Relaxed structures from a DFT study of these cases:
- tetrakis(dimethylamido)molybdenum adsorbed on wurtzite CoO(0001) with 5.7 bridging OH per nm² (a model of cobalt's native oxide)
- the reaction O-H* + Mo(NMe2)4 → O-Mo(NMe2)3* + HNMe2 (Mo(NMe2)4 = tetrakis(dimethylamido)molybdenum) on wurtzite CoO(0001) with 5.7 bridging OH per nm² (a model of cobalt's native oxide)
- the reaction Mo(NMe2)4 → Mo(NMe2)3* + NMe2* (with further changes of bonds; Mo(NMe2)4 = tetrakis(dimethylamido)molybdenum) on wurtzite CoO(0001) with 5.7 bridging OH per nm² (a model of cobalt's native oxide)

They can include metastable forms and reference structures, such as a clean host or a free molecule. Learned potentials proposed many of the starting structures, and made any amorphous part.

A slab (C6Co48H33MoN3O56, net moment 2 μB), relaxed in r2SCAN+rVV10 with the first 40 atoms held:
147
Lattice="12.7368 0 0 -6.3684 11.0304 0 0 0 30" pbc="T T F"
H 1.754 0.906 6.001
H 8.122 0.905 6.001
H 0.161 3.662 6
H 6.529 3.664 6.001
H -1.429 6.42 6.001
H 4.937 6.42 6.001
H -3.023 9.176 6.001
H 3.343 9.178 6.001
O 1.616 0.842 6.953
O 7.983 0.842 6.953
O 4.662 0.851 7.036
O 11.029 0.853 7.035
O 0.023 3.598 6.952
O 3.07 3.609 7.035
O 6.391 3.6 6.953
O 9.437 3.61 7.036
O -1.568 6.356 6.953
O 1.477 6.366 7.036
O 4.799 6.357 6.953
O 7.845 6.368 7.035
O -3.161 9.113 6.953
O -0.115 9.124 7.035
O 3.206 9.114 6.953
O 6.253 9.126 7.036
Co -0.131 1.685 7.573
Co 6.238 1.686 7.574
Co -1.722 4.443 7.574
Co 4.645 4.444 7.574
Co -3.314 7.199 7.574
Co 3.053 7.201 7.574
Co -4.906 9.958 7.574
Co 1.46 9.959 7.574
Co 3.228 1.888 7.74
Co 9.595 1.89 7.74
Co 1.635 4.645 7.739
Co 8.002 4.647 7.74
Co 0.044 7.403 7.741
Co 6.411 7.405 7.74
Co -1.55 10.16 7.74
Co 4.818 10.162 7.739
O 6.314 1.768 9.524
O -0.057 1.875 9.546
O 4.77 4.526 9.509
O -1.616 4.598 9.542
O 3.154 7.28 9.51
O -3.257 7.392 9.508
O 1.564 10.053 9.511
O -4.872 10.188 9.519
O 3.239 1.802 9.709
O 9.505 1.919 9.691
O 1.611 4.546 9.686
O 7.972 4.666 9.704
O 0.041 7.314 9.696
O 6.357 7.417 9.692
O -1.535 10.094 9.703
O 4.72 10.175 9.681
Co 7.924 0.863 10.137
Co 6.375 3.617 10.119
Co 4.758 6.375 10.117
Co -1.657 6.462 10.125
Co 3.147 9.118 10.149
Co -3.256 9.254 10.076
Co 1.541 0.988 10.22
Co 11.098 0.998 10.343
Co -0.041 3.696 10.279
Co 6.316 9.275 10.33
Co 4.8 0.885 10.447
Co 3.22 3.651 10.367
Co 9.556 3.755 10.407
Co 1.627 6.383 10.398
Co 7.943 6.515 10.382
Co 0.042 9.151 10.381
O 7.992 0.649 12.042
O 6.513 3.416 12.025
O 4.839 6.189 12.018
O -1.776 6.566 12.04
O 3.204 8.905 12.049
O -3.329 9.326 11.988
O 1.585 1.067 12.162
O 11.006 1.031 12.308
O -0.184 3.719 12.268
O 1.653 6.254 12.35
O 6.21 9.313 12.313
O 3.427 3.577 12.365
O 9.53 3.817 12.409
O 7.865 6.589 12.378
O 0.087 9.055 12.375
O 4.829 0.784 12.468
Co 1.651 4.109 12.577
Co -4.886 10.23 12.7
Co 6.534 1.666 12.846
Co 5.078 4.464 12.819
Co -0.01 7.144 12.82
Co 3.32 7.138 12.828
Co -3.249 7.561 12.799
Co -1.631 9.9 12.847
Co -0.047 1.91 12.908
Co 9.341 1.888 12.856
Co 7.826 4.669 12.853
Co -1.626 4.844 12.923
Co 6.138 7.425 12.853
Co 1.753 9.937 12.863
Co 4.529 10.169 12.873
Co 3.184 1.758 13.095
O 4.711 7.472 14.248
O -2.289 8.586 14.246
O 7.923 1.988 14.26
O 6.429 4.746 14.275
O -0.702 5.99 14.283
O 3.125 10.238 14.276
O -4.077 10.602 14.447
O -0.027 1.017 14.638
H -3.504 9.861 14.721
H 7.795 2.782 14.793
H 6.295 5.535 14.813
H -1.691 8.032 14.763
H 4.553 8.244 14.804
H 3.016 11.012 14.84
H -0.034 5.597 14.851
H 2.638 3.978 15.127
N 3.288 1.969 15.171
H 4.395 3.768 15.215
H 4.422 0.187 15.395
H 5.377 1.675 15.386
H -0.049 3.556 15.366
C 3.434 3.375 15.57
Mo 1.436 1.035 15.669
C 4.433 1.226 15.724
C 0.216 3.667 16.42
H 0.82 4.58 16.544
H -4.924 8.686 16.468
H 3.408 3.49 16.66
H -3.375 9.524 16.685
H 4.432 1.253 16.823
N 0.923 2.494 16.884
H -0.71 3.811 16.993
C -4.39 9.436 17.07
N -5.072 10.72 17.082
H 5.781 9.881 17.533
H 12.3 0.578 17.88
C 6.464 10.66 17.902
H -4.321 9.053 18.095
C 1.266 2.609 18.286
H 1.919 3.475 18.465
H 1.778 1.712 18.63
H 0.365 2.761 18.897
H 6.714 10.416 18.943

A slab (Co48H16O56), relaxed in r2SCAN+rVV10 with the first 40 atoms held:
120
Lattice="12.7368 0 0 -6.3684 11.0304 0 0 0 30" pbc="T T F"
H 1.754 0.906 6.001
H 8.122 0.905 6.001
H 0.161 3.662 6
H 6.529 3.664 6.001
H -1.429 6.42 6.001
H 4.937 6.42 6.001
H -3.023 9.176 6.001
H 3.343 9.178 6.001
O 1.616 0.842 6.953
O 7.983 0.842 6.953
O 4.662 0.851 7.036
O 11.029 0.853 7.035
O 0.023 3.598 6.952
O 3.07 3.609 7.035
O 6.391 3.6 6.953
O 9.437 3.61 7.036
O -1.568 6.356 6.953
O 1.477 6.366 7.036
O 4.799 6.357 6.953
O 7.845 6.368 7.035
O -3.161 9.113 6.953
O -0.115 9.124 7.035
O 3.206 9.114 6.953
O 6.253 9.126 7.036
Co -0.131 1.685 7.573
Co 6.238 1.686 7.574
Co -1.722 4.443 7.574
Co 4.645 4.444 7.574
Co -3.314 7.199 7.574
Co 3.053 7.201 7.574
Co -4.906 9.958 7.574
Co 1.46 9.959 7.574
Co 3.228 1.888 7.74
Co 9.595 1.89 7.74
Co 1.635 4.645 7.739
Co 8.002 4.647 7.74
Co 0.044 7.403 7.741
Co 6.411 7.405 7.74
Co -1.55 10.16 7.74
Co 4.818 10.162 7.739
O -0.027 1.803 9.512
O 6.343 1.803 9.513
O -1.618 4.561 9.514
O 4.75 4.559 9.514
O -3.21 7.318 9.514
O 3.159 7.318 9.513
O -4.801 10.075 9.514
O 1.566 10.076 9.513
O 3.211 1.884 9.704
O 9.578 1.886 9.705
O 1.621 4.641 9.705
O 7.988 4.643 9.706
O 0.027 7.4 9.706
O 6.394 7.4 9.705
O -1.566 10.156 9.706
O 4.802 10.158 9.705
Co 1.581 0.895 10.122
Co 7.951 0.894 10.125
Co -0.009 3.652 10.122
Co 6.359 3.652 10.123
Co -1.602 6.41 10.125
Co 4.766 6.407 10.123
Co -3.194 9.166 10.127
Co 3.174 9.167 10.123
Co 4.791 0.967 10.406
Co 11.158 0.969 10.406
Co 3.199 3.722 10.409
Co 9.567 3.726 10.408
Co 1.608 6.481 10.406
Co 7.974 6.483 10.407
Co 0.015 9.24 10.407
Co 6.382 9.241 10.405
O 1.629 0.719 12.028
O 8.003 0.716 12.03
O 0.041 3.476 12.028
O 6.414 3.476 12.029
O -1.551 6.234 12.031
O 4.818 6.23 12.029
O -3.145 8.992 12.034
O 3.224 8.988 12.03
O 4.762 1.008 12.406
O 11.125 1.008 12.406
O 3.167 3.759 12.409
O 9.536 3.768 12.408
O 1.575 6.52 12.406
O 7.944 6.526 12.408
O -0.018 9.281 12.407
O 6.347 9.28 12.406
Co 0.154 1.738 12.842
Co 6.527 1.736 12.841
Co -1.433 4.494 12.841
Co 4.934 4.491 12.839
Co 3.342 7.249 12.84
Co -3.026 7.252 12.844
Co -4.624 10.011 12.836
Co 1.749 10.008 12.842
Co 3.028 1.852 12.896
Co 9.396 1.861 12.887
Co 1.439 4.613 12.887
Co 7.807 4.619 12.888
Co -0.153 7.374 12.887
Co 6.212 7.373 12.888
Co -1.749 10.134 12.887
Co 4.618 10.131 12.886
O 1.556 1.991 14.243
O 7.932 1.988 14.242
O -0.028 4.745 14.241
O 6.338 4.748 14.239
O -1.617 7.502 14.242
O 4.745 7.501 14.241
O -3.219 10.28 14.233
O 3.153 10.259 14.242
H 1.436 2.731 14.847
H 4.626 8.239 14.849
H 7.814 2.723 14.853
H -0.144 5.48 14.853
H 6.218 5.481 14.852
H -1.728 8.233 14.86
H -3.341 11.009 14.85
H 3.035 10.993 14.853

A slab (C8Co48H40MoN4O56, net moment 0.2 μB), relaxed in r2SCAN+rVV10 with the first 40 atoms held:
157
Lattice="12.7368 0 0 -6.3684 11.0304 0 0 0 30" pbc="T T F"
H 1.754 0.906 6.001
H 8.122 0.905 6.001
H 0.161 3.662 6
H 6.529 3.664 6.001
H -1.429 6.42 6.001
H 4.937 6.42 6.001
H -3.023 9.176 6.001
H 3.343 9.178 6.001
O 1.616 0.842 6.953
O 7.983 0.842 6.953
O 4.662 0.851 7.036
O 11.029 0.853 7.035
O 0.023 3.598 6.952
O 3.07 3.609 7.035
O 6.391 3.6 6.953
O 9.437 3.61 7.036
O -1.568 6.356 6.953
O 1.477 6.366 7.036
O 4.799 6.357 6.953
O 7.845 6.368 7.035
O -3.161 9.113 6.953
O -0.115 9.124 7.035
O 3.206 9.114 6.953
O 6.253 9.126 7.036
Co -0.131 1.685 7.573
Co 6.238 1.686 7.574
Co -1.722 4.443 7.574
Co 4.645 4.444 7.574
Co -3.314 7.199 7.574
Co 3.053 7.201 7.574
Co -4.906 9.958 7.574
Co 1.46 9.959 7.574
Co 3.228 1.888 7.74
Co 9.595 1.89 7.74
Co 1.635 4.645 7.739
Co 8.002 4.647 7.74
Co 0.044 7.403 7.741
Co 6.411 7.405 7.74
Co -1.55 10.16 7.74
Co 4.818 10.162 7.739
O -0.02 1.847 9.54
O 6.336 1.762 9.52
O 4.778 4.534 9.509
O -1.652 4.632 9.511
O 3.137 7.279 9.524
O -3.268 7.413 9.525
O 1.573 10.069 9.501
O -4.843 10.163 9.539
O 3.232 1.795 9.719
O 9.561 1.894 9.701
O 1.651 4.579 9.703
O 7.947 4.669 9.701
O 0.058 7.313 9.691
O 6.343 7.399 9.696
O -1.567 10.061 9.698
O 4.743 10.195 9.691
Co 7.95 0.872 10.138
Co 6.365 3.605 10.138
Co -0.047 3.711 10.112
Co 4.741 6.372 10.136
Co -1.65 6.496 10.11
Co 3.158 9.135 10.111
Co -3.259 9.243 10.211
Co 1.565 0.953 10.262
Co 9.539 3.745 10.348
Co 6.331 9.258 10.32
Co 4.816 0.851 10.416
Co 11.15 1.002 10.397
Co 3.242 3.645 10.363
Co 1.614 6.403 10.438
Co 7.94 6.515 10.385
Co 0.044 9.156 10.357
O 8.072 0.664 12.041
O 6.443 3.398 12.046
O -0.084 3.803 12.039
O 4.801 6.169 12.048
O -1.72 6.532 12.02
O 3.227 8.929 12.013
O 1.54 1.004 12.237
O -3.34 9.338 12.167
O 3.303 3.61 12.346
O 9.472 3.789 12.339
O 0.146 9.058 12.309
O 6.198 9.295 12.302
O 4.893 0.808 12.408
O 11.136 1.08 12.411
O 7.861 6.579 12.395
O 1.605 6.364 12.456
Co -1.642 4.763 12.732
Co 0.029 2.065 12.843
Co 1.618 4.465 12.813
Co 7.783 4.651 12.827
Co 3.324 7.189 12.832
Co 6.128 7.408 12.833
Co -3.22 7.501 12.787
Co -1.567 9.948 12.829
Co 1.758 9.932 12.845
Co -4.91 10.199 12.845
Co 4.527 10.183 12.803
Co 6.593 1.652 12.865
Co 9.398 1.893 12.869
Co 4.986 4.426 12.861
Co 3.243 1.729 12.955
Co -0.125 7.241 13.038
O -1.711 8.258 14.085
O 7.983 1.962 14.283
O 6.402 4.719 14.255
O -0.655 5.498 14.299
O 4.708 7.527 14.258
O 3.146 10.245 14.259
O 0.959 3.282 14.418
H 0.258 3.943 14.617
H 9.351 0.008 14.786
O 3.032 1.64 14.839
H 7.838 2.757 14.81
H 6.299 5.498 14.811
H 4.515 8.333 14.752
H -1.258 5.931 14.913
N -4.995 10.254 14.916
H 0.006 0.826 15
H -1.697 8.446 15.027
H 5.64 10.236 15.009
H -4.245 10.92 15.137
H -3.83 8.53 15.224
H 7.157 8.287 15.343
H 2.423 6.614 15.429
C 6.477 10.835 15.378
C -4.76 8.97 15.586
H 1.053 5.556 15.772
H 4.612 5.966 15.946
Mo 2.35 2.85 16.064
C 2.045 5.842 16.115
H 4.678 0.902 16.17
N 2.952 4.709 16.153
H -0.519 3.981 16.358
H -1.247 2.37 16.505
H 4.998 4.316 16.48
H 6.423 10.863 16.47
C 4.281 5.129 16.57
H -4.718 9.085 16.677
C -0.556 3.087 16.978
H 1.961 6.301 17.112
C 4.717 1.287 17.186
N 0.76 2.514 17.195
H 5.688 1.778 17.341
N 3.631 2.225 17.406
H 4.258 5.48 17.613
H 4.661 0.455 17.903
H -0.998 3.374 17.941
H -0.143 0.887 18.202
C 0.706 1.576 18.305
H 1.618 0.986 18.369
C 3.661 2.745 18.759
H 2.86 3.47 18.908
H 4.621 3.235 18.963
H 0.563 2.107 19.257
H 3.548 1.938 19.496

A slab (C8Co48H40MoN4O56, net moment 2 μB), relaxed in r2SCAN+rVV10 with the first 40 atoms held:
157
Lattice="12.7368 0 0 -6.3684 11.0304 0 0 0 30" pbc="T T F"
H 1.754 0.906 6
H 8.122 0.905 6.001
H 0.161 3.662 6
H 6.529 3.664 6.001
H -1.429 6.42 6.001
H 4.937 6.42 6
H -3.023 9.176 6.001
H 3.343 9.177 6.001
O 1.616 0.841 6.953
O 7.983 0.842 6.953
O 4.662 0.851 7.036
O 11.029 0.853 7.035
O 0.023 3.599 6.952
O 3.07 3.609 7.035
O 6.391 3.6 6.953
O 9.437 3.61 7.036
O -1.568 6.356 6.953
O 1.477 6.366 7.035
O 4.799 6.357 6.953
O 7.845 6.368 7.035
O -3.161 9.113 6.953
O -0.115 9.124 7.035
O 3.206 9.114 6.953
O 6.253 9.125 7.036
Co -0.131 1.685 7.573
Co 6.237 1.686 7.574
Co -1.722 4.443 7.574
Co 4.645 4.444 7.575
Co -3.314 7.199 7.574
Co 3.053 7.201 7.575
Co -4.906 9.958 7.574
Co 1.461 9.959 7.574
Co 3.227 1.888 7.74
Co 9.595 1.89 7.74
Co 1.635 4.645 7.739
Co 8.002 4.647 7.74
Co 0.044 7.403 7.741
Co 6.411 7.405 7.74
Co -1.549 10.16 7.74
Co 4.818 10.162 7.739
O 6.337 1.813 9.548
O -0.056 1.906 9.502
O 4.772 4.52 9.526
O -1.642 4.687 9.499
O 3.156 7.319 9.514
O -3.296 7.373 9.531
O 1.551 10.122 9.542
O -4.867 10.156 9.515
O 3.228 1.781 9.692
O 9.524 1.875 9.723
O 1.666 4.556 9.696
O 7.93 4.676 9.701
O 0.067 7.332 9.706
O 6.378 7.394 9.708
O -1.556 10.03 9.695
O 4.767 10.146 9.693
Co 1.521 0.968 10.145
Co -0.057 3.752 10.118
Co 4.757 6.382 10.103
Co -1.658 6.529 10.141
Co -3.278 9.223 10.137
Co 3.142 9.168 10.131
Co 6.368 3.646 10.236
Co 4.81 0.843 10.345
Co 7.9 0.903 10.252
Co 11.164 0.97 10.308
Co 9.545 3.772 10.288
Co 3.241 3.616 10.374
Co 1.644 6.389 10.378
Co 0.049 9.163 10.399
Co 6.356 9.236 10.376
Co 7.936 6.488 10.468
O -0.15 3.818 12.032
O 4.808 6.218 12.011
O 3.176 9 12.044
O 1.401 1.043 12.061
O -1.738 6.655 12.059
O -3.383 9.308 12.055
O 6.485 3.574 12.174
O 4.827 0.728 12.326
O 7.971 0.867 12.253
O 11.147 0.993 12.31
O 9.572 3.885 12.262
O 3.257 3.468 12.364
O 1.696 6.286 12.371
O 0.131 9.101 12.408
O 6.282 9.294 12.373
Co 9.52 2.006 12.524
O 7.872 6.504 12.498
Co -0.052 2.049 12.849
Co 4.858 4.453 12.819
Co -1.57 4.868 12.792
Co 3.332 7.228 12.797
Co 4.585 10.151 12.844
Co -4.854 10.29 12.838
Co 3.129 1.575 12.865
Co 6.385 1.779 12.886
Co 1.57 4.384 12.861
Co 0.008 7.197 12.874
Co 6.166 7.39 12.863
Co -3.262 7.548 12.876
Co -1.639 9.879 12.851
Co 1.757 10.04 12.913
Co 7.906 4.593 13.088
O 2.513 0.26 14.247
O 0.89 3.104 14.249
O -0.596 5.876 14.229
O 4.67 7.563 14.25
O -2.266 8.608 14.263
O 3.208 10.265 14.292
H 9.822 2.757 14.534
O 5.664 5.083 14.496
H 5.273 5.958 14.707
O 5.906 2.25 14.757
H 0.01 5.361 14.774
H -1.659 8.111 14.825
H 4.504 8.35 14.784
H -3.27 10.731 14.773
H 8.253 1.916 14.853
H 1.464 2.624 14.855
H 3.201 11.013 14.896
H 5.15 1.708 15.008
N 8.176 4.02 15.047
H -2.679 5.017 15.143
C 8.894 2.751 15.151
H 2.946 4.729 15.252
H 8.657 6.052 15.421
C 9.061 5.057 15.605
H 3.218 2.053 15.722
H 6.869 6.936 15.769
Mo 6.202 3.898 16.134
H 9.24 2.558 16.176
C 3.321 4.769 16.295
H 3.786 5.746 16.43
H 6.434 0.892 16.609
N 4.262 3.71 16.569
C 3.614 2.428 16.683
H 9.204 4.939 16.689
C 6.626 6.89 16.829
H 2.443 4.695 16.951
H 5.781 7.569 17.009
H 4.304 1.677 17.075
N 6.299 5.541 17.241
H 7.992 0.829 17.441
H 2.761 2.483 17.372
H 7.484 7.28 17.395
C 6.98 1.259 17.475
N 7.03 2.71 17.491
H 6.502 0.878 18.388
H 8.933 2.734 18.413
C 7.922 3.143 18.552
H 7.993 4.227 18.583
C 5.77 5.548 18.592
H 4.839 6.132 18.643
H 5.555 4.536 18.928
H 6.479 6.012 19.291
H 7.566 2.78 19.527

A slab (Co48H16O56), relaxed in r2SCAN+rVV10 with the first 40 atoms held:
120
Lattice="12.7368 0 0 -6.3684 11.0304 0 0 0 30" pbc="T T F"
H 1.754 0.906 6
H 8.122 0.905 6.001
H 0.161 3.662 6
H 6.529 3.664 6.001
H -1.429 6.42 6.001
H 4.937 6.42 6
H -3.023 9.176 6.001
H 3.343 9.177 6.001
O 1.616 0.841 6.953
O 7.983 0.842 6.953
O 4.662 0.851 7.036
O 11.029 0.853 7.035
O 0.023 3.599 6.952
O 3.07 3.609 7.035
O 6.391 3.6 6.953
O 9.437 3.61 7.036
O -1.568 6.356 6.953
O 1.477 6.366 7.035
O 4.799 6.357 6.953
O 7.845 6.368 7.035
O -3.161 9.113 6.953
O -0.115 9.124 7.035
O 3.206 9.114 6.953
O 6.253 9.125 7.036
Co -0.131 1.685 7.573
Co 6.237 1.686 7.574
Co -1.722 4.443 7.574
Co 4.645 4.444 7.575
Co -3.314 7.199 7.574
Co 3.053 7.201 7.575
Co -4.906 9.958 7.574
Co 1.461 9.959 7.574
Co 3.227 1.888 7.74
Co 9.595 1.89 7.74
Co 1.635 4.645 7.739
Co 8.002 4.647 7.74
Co 0.044 7.403 7.741
Co 6.411 7.405 7.74
Co -1.549 10.16 7.74
Co 4.818 10.162 7.739
O 6.332 1.794 9.521
O -0.054 1.905 9.506
O 4.761 4.534 9.51
O -1.684 4.639 9.521
O 3.177 7.304 9.52
O -3.267 7.392 9.511
O 1.558 10.114 9.545
O -4.87 10.173 9.515
O 3.205 1.807 9.675
O 9.505 1.887 9.73
O 1.634 4.566 9.691
O 7.958 4.671 9.697
O 0.062 7.311 9.702
O 6.34 7.411 9.702
O -1.549 10.004 9.677
O 4.754 10.156 9.693
Co -0.068 3.749 10.147
Co -1.661 6.496 10.137
Co 3.144 9.147 10.141
Co -3.281 9.238 10.137
Co 1.527 0.978 10.193
Co 6.351 3.641 10.165
Co 4.759 6.358 10.185
Co 4.777 0.84 10.284
Co 7.883 0.898 10.252
Co 11.156 0.983 10.306
Co 3.228 3.64 10.384
Co 9.523 3.765 10.379
Co 1.653 6.394 10.39
Co 7.935 6.519 10.386
Co 0.05 9.144 10.395
Co 6.353 9.259 10.382
O 6.568 3.478 12.044
O -3.385 9.312 12.048
O 1.487 1.098 12.1
O -0.169 3.831 12.063
O 4.85 6.12 12.086
O -1.726 6.612 12.051
O 3.205 8.981 12.056
O 4.787 0.65 12.215
O 7.932 0.86 12.268
O 11.149 1.042 12.31
O 3.271 3.572 12.321
O 9.522 3.851 12.421
O 1.719 6.307 12.382
O 7.903 6.603 12.375
O 0.154 9.083 12.396
O 6.31 9.33 12.373
Co 9.472 1.966 12.548
Co 6.288 1.743 12.811
Co 3.391 7.203 12.83
Co -1.635 9.862 12.834
Co 4.615 10.173 12.832
Co 0.001 2.06 12.86
Co 1.6 4.394 12.852
Co 7.817 4.715 12.918
Co -1.59 4.855 12.869
Co 0.014 7.181 12.872
Co 6.17 7.406 12.854
Co -3.221 7.56 12.855
Co 1.779 10.033 12.893
Co -4.814 10.345 12.858
Co 4.969 4.365 13.014
Co 3.228 1.655 13.055
O 4.941 2.453 14.088
O 0.952 3.122 14.247
O 4.75 7.549 14.245
O -2.223 8.584 14.233
O 3.22 10.335 14.246
O 2.509 0.257 14.308
O 6.436 4.891 14.296
O -0.621 5.9 14.254
H -0.031 5.41 14.836
H 6.321 5.691 14.822
H -1.633 8.088 14.811
H 4.614 8.329 14.794
H 9.572 0.016 14.892
H 1.507 2.669 14.892
H -3.291 10.754 14.874
H 5.133 2.659 15.006
